Relaxed structures from a DFT study of CH3C adsorbed on Rh(111) precovered with 6.0 CH3C per nm²

They can include metastable forms and reference structures, such as a clean host or a free molecule. Learned potentials proposed many of the starting structures, and made any amorphous part.

A slab (C14H21Rh64), relaxed in rev-vdW-DF2 with the first 32 atoms held:
99
Lattice="10.7803 0 0 -5.3901 9.336 0 0 0 22.5" pbc="T T F"
Rh 0 1.556 6
Rh 2.695 1.556 6
Rh 5.39 1.556 6
Rh 8.085 1.556 6
Rh -1.347 3.89 6
Rh 1.347 3.89 6
Rh 4.043 3.89 6
Rh 6.738 3.89 6
Rh -2.695 6.224 6
Rh 0 6.224 6
Rh 2.695 6.224 6
Rh 5.39 6.224 6
Rh -4.043 8.558 6
Rh -1.348 8.558 6
Rh 1.348 8.558 6
Rh 4.043 8.558 6
Rh 1.347 0.778 8.2
Rh 4.043 0.778 8.2
Rh 6.738 0.778 8.2
Rh 9.433 0.778 8.2
Rh 0 3.112 8.2
Rh 2.695 3.112 8.2
Rh 5.39 3.112 8.2
Rh 8.085 3.112 8.2
Rh -1.347 5.446 8.2
Rh 1.347 5.446 8.2
Rh 4.043 5.446 8.2
Rh 6.738 5.446 8.2
Rh -2.695 7.78 8.2
Rh 0 7.78 8.2
Rh 2.695 7.78 8.2
Rh 5.39 7.78 8.2
Rh 0.002 0.002 10.34
Rh 4.034 7.006 10.347
Rh 5.388 0.001 10.363
Rh -1.334 2.331 10.356
Rh 1.336 2.339 10.394
Rh 4.025 2.338 10.36
Rh 6.736 2.327 10.363
Rh -2.68 4.658 10.394
Rh -0.006 4.672 10.367
Rh 2.697 4.666 10.383
Rh 5.401 4.671 10.363
Rh -4.036 7 10.388
Rh -1.356 6.995 10.363
Rh 1.356 6.99 10.354
Rh -2.697 9.331 10.352
Rh 2.691 9.332 10.39
Rh -0.077 1.528 12.585
Rh 5.436 1.588 12.62
Rh 4.011 3.831 12.627
Rh 6.677 3.938 12.626
Rh -2.736 6.214 12.65
Rh -0.004 6.286 12.59
Rh 2.694 6.268 12.612
Rh 4.081 8.543 12.615
Rh -4.053 8.617 12.606
Rh -1.376 8.553 12.626
Rh 1.305 8.581 12.637
Rh 2.685 1.578 12.707
Rh 8.049 1.552 12.708
Rh 1.365 3.93 12.744
Rh 5.386 6.222 12.711
Rh -1.322 3.889 12.787
C 6.65 0.75 13.926
C 9.452 2.229 13.937
C 0.031 4.856 13.934
C 6.757 5.418 13.933
C 3.986 7.044 13.89
C -2.716 9.279 13.887
C 2.739 3.137 13.968
C 6.5 0.726 15.408
C -1.171 2.028 15.405
C 2.894 3.195 15.447
C 0.057 5.178 15.393
C 6.813 5.289 15.416
C 3.897 7.128 15.376
C -2.781 9.135 15.371
H 0.89 5.869 15.607
H 5.587 0.176 15.689
H 9.444 0.967 15.657
H -0.151 2.291 15.73
H 7.732 4.761 15.721
H -0.88 5.678 15.69
H 2.938 7.58 15.68
H -2.681 8.075 15.656
H 1.647 0.178 15.759
H 6.434 1.751 15.814
H 3.848 2.733 15.755
H 2.885 4.24 15.8
H 5.948 4.713 15.789
H 3.966 6.127 15.835
H 4.72 7.743 15.782
H 7.355 0.224 15.891
H 3.421 0.362 15.863
H 6.802 6.277 15.908
H 8.891 2.637 15.983
H 2.075 2.66 15.96
H 0.187 4.284 16.024

A slab (C14H21Rh64), relaxed in rev-vdW-DF2 with the first 32 atoms held:
99
Lattice="10.7803 0 0 -5.3901 9.336 0 0 0 22.5" pbc="T T F"
Rh 0 1.556 6
Rh 2.695 1.556 6
Rh 5.39 1.556 6
Rh 8.085 1.556 6
Rh -1.347 3.89 6
Rh 1.347 3.89 6
Rh 4.043 3.89 6
Rh 6.738 3.89 6
Rh -2.695 6.224 6
Rh 0 6.224 6
Rh 2.695 6.224 6
Rh 5.39 6.224 6
Rh -4.043 8.558 6
Rh -1.348 8.558 6
Rh 1.348 8.558 6
Rh 4.043 8.558 6
Rh 1.347 0.778 8.2
Rh 4.043 0.778 8.2
Rh 6.738 0.778 8.2
Rh 9.433 0.778 8.2
Rh 0 3.112 8.2
Rh 2.695 3.112 8.2
Rh 5.39 3.112 8.2
Rh 8.085 3.112 8.2
Rh -1.347 5.446 8.2
Rh 1.347 5.446 8.2
Rh 4.043 5.446 8.2
Rh 6.738 5.446 8.2
Rh -2.695 7.78 8.2
Rh 0 7.78 8.2
Rh 2.695 7.78 8.2
Rh 5.39 7.78 8.2
Rh 2.682 0 10.35
Rh 4.051 2.335 10.348
Rh 2.703 4.669 10.348
Rh 0.001 0.001 10.387
Rh 8.087 0 10.391
Rh -1.346 2.331 10.385
Rh 1.337 2.328 10.365
Rh 6.729 2.329 10.355
Rh -2.693 4.672 10.372
Rh -0.009 4.661 10.351
Rh 5.39 4.668 10.393
Rh -4.038 7 10.371
Rh -1.349 7.004 10.378
Rh 1.348 7.008 10.377
Rh 4.03 7 10.356
Rh 0.008 9.331 10.376
Rh 3.968 3.857 12.53
Rh -0.048 1.535 12.642
Rh 2.706 1.591 12.606
Rh 5.407 1.607 12.601
Rh -1.305 3.916 12.631
Rh 1.374 3.893 12.599
Rh -2.759 6.193 12.612
Rh 2.746 6.218 12.605
Rh 1.277 8.526 12.643
Rh -4.002 8.585 12.635
Rh 8.082 1.556 12.72
Rh 6.742 3.906 12.721
Rh 0.001 6.234 12.7
Rh 5.399 6.231 12.727
Rh -1.347 8.564 12.704
Rh 4.037 8.567 12.72
C 2.65 0.087 13.887
C 6.663 2.313 13.936
C 0.045 4.6 13.883
C 3.978 6.964 13.94
C 9.459 0.803 13.971
C 6.784 5.481 13.97
C -0.002 7.787 13.963
C 2.579 0.245 15.369
C 6.496 2.254 15.414
C 0.147 4.46 15.366
C 6.942 5.573 15.446
C 3.845 6.85 15.418
C 9.526 0.845 15.456
C 0.021 7.804 15.45
H 1.706 0.86 15.643
H 0.243 3.398 15.641
H 5.538 2.716 15.709
H 1.039 4.986 15.746
H 3.764 5.79 15.715
H 10.431 0.335 15.826
H 3.48 0.755 15.75
H 6.499 1.21 15.767
H 9.537 1.884 15.823
H -2.903 5.082 15.765
H -3.796 6.628 15.765
H 0.915 7.29 15.84
H 2.943 7.377 15.77
H 0.021 8.835 15.838
H 8.652 0.342 15.905
H 7.311 2.785 15.935
H -0.739 4.877 15.876
H -0.866 7.291 15.861
H 4.713 7.288 15.939
H -2.895 8.605 15.88
H 6.105 5.09 15.977

A slab (C14H21Rh64), relaxed in rev-vdW-DF2 with the first 32 atoms held:
99
Lattice="10.7803 0 0 -5.3901 9.336 0 0 0 22.5" pbc="T T F"
Rh 0 1.556 6
Rh 2.695 1.556 6
Rh 5.39 1.556 6
Rh 8.085 1.556 6
Rh -1.347 3.89 6
Rh 1.347 3.89 6
Rh 4.043 3.89 6
Rh 6.738 3.89 6
Rh -2.695 6.224 6
Rh 0 6.224 6
Rh 2.695 6.224 6
Rh 5.39 6.224 6
Rh -4.043 8.558 6
Rh -1.348 8.558 6
Rh 1.348 8.558 6
Rh 4.043 8.558 6
Rh 1.347 0.778 8.2
Rh 4.043 0.778 8.2
Rh 6.738 0.778 8.2
Rh 9.433 0.778 8.2
Rh 0 3.112 8.2
Rh 2.695 3.112 8.2
Rh 5.39 3.112 8.2
Rh 8.085 3.112 8.2
Rh -1.347 5.446 8.2
Rh 1.347 5.446 8.2
Rh 4.043 5.446 8.2
Rh 6.738 5.446 8.2
Rh -2.695 7.78 8.2
Rh 0 7.78 8.2
Rh 2.695 7.78 8.2
Rh 5.39 7.78 8.2
Rh 5.386 0.006 10.349
Rh -1.343 2.327 10.344
Rh 1.351 7.013 10.344
Rh 1.348 2.34 10.377
Rh 4.04 2.323 10.4
Rh 6.741 2.336 10.353
Rh -2.697 4.676 10.377
Rh -0.008 4.677 10.368
Rh 2.704 4.667 10.376
Rh 5.393 4.667 10.355
Rh -1.353 7.016 10.401
Rh 4.041 6.996 10.352
Rh 6.729 6.995 10.39
Rh -5.381 9.332 10.361
Rh -2.703 9.331 10.357
Rh 2.696 9.331 10.381
Rh 5.448 1.543 12.606
Rh -0.047 1.557 12.616
Rh 8.08 1.578 12.604
Rh 1.404 3.896 12.641
Rh 6.688 3.885 12.593
Rh 0.008 6.176 12.63
Rh 2.633 6.254 12.628
Rh 1.332 8.543 12.59
Rh -4.05 8.556 12.584
Rh 4.047 8.568 12.593
Rh 2.648 1.566 12.743
Rh -1.348 3.899 12.707
Rh 4.032 3.851 12.74
Rh -2.663 6.202 12.652
Rh 5.365 6.216 12.75
Rh -1.363 8.593 12.77
C 5.514 0.044 13.887
C 9.406 2.273 13.891
C 5.467 4.587 13.942
C -1.321 5.485 13.93
C 3.92 7.106 13.875
C -2.846 9.287 13.943
C 2.629 3.136 13.982
C 5.715 0.151 15.362
C 9.359 2.139 15.375
C 5.679 4.47 15.413
C -1.242 5.59 15.414
C 3.772 7.251 15.354
C -3.102 9.149 15.406
C 2.488 3.216 15.461
H 6.748 0.474 15.576
H 3.048 8.052 15.58
H 1.295 0.226 15.656
H 9.41 1.077 15.668
H 5.934 3.428 15.677
H 6.509 5.123 15.73
H -1.259 6.647 15.728
H -3.096 8.083 15.693
H 5.034 0.897 15.808
H 8.425 2.568 15.779
H -0.576 2.669 15.85
H 1.584 2.679 15.793
H 2.399 4.266 15.789
H -0.305 5.138 15.786
H 3.391 6.324 15.817
H 4.737 7.505 15.826
H -2.086 5.072 15.901
H 0.154 8.516 15.861
H 3.038 0.339 16.019
H 3.356 2.766 15.974
H 4.785 4.756 15.989
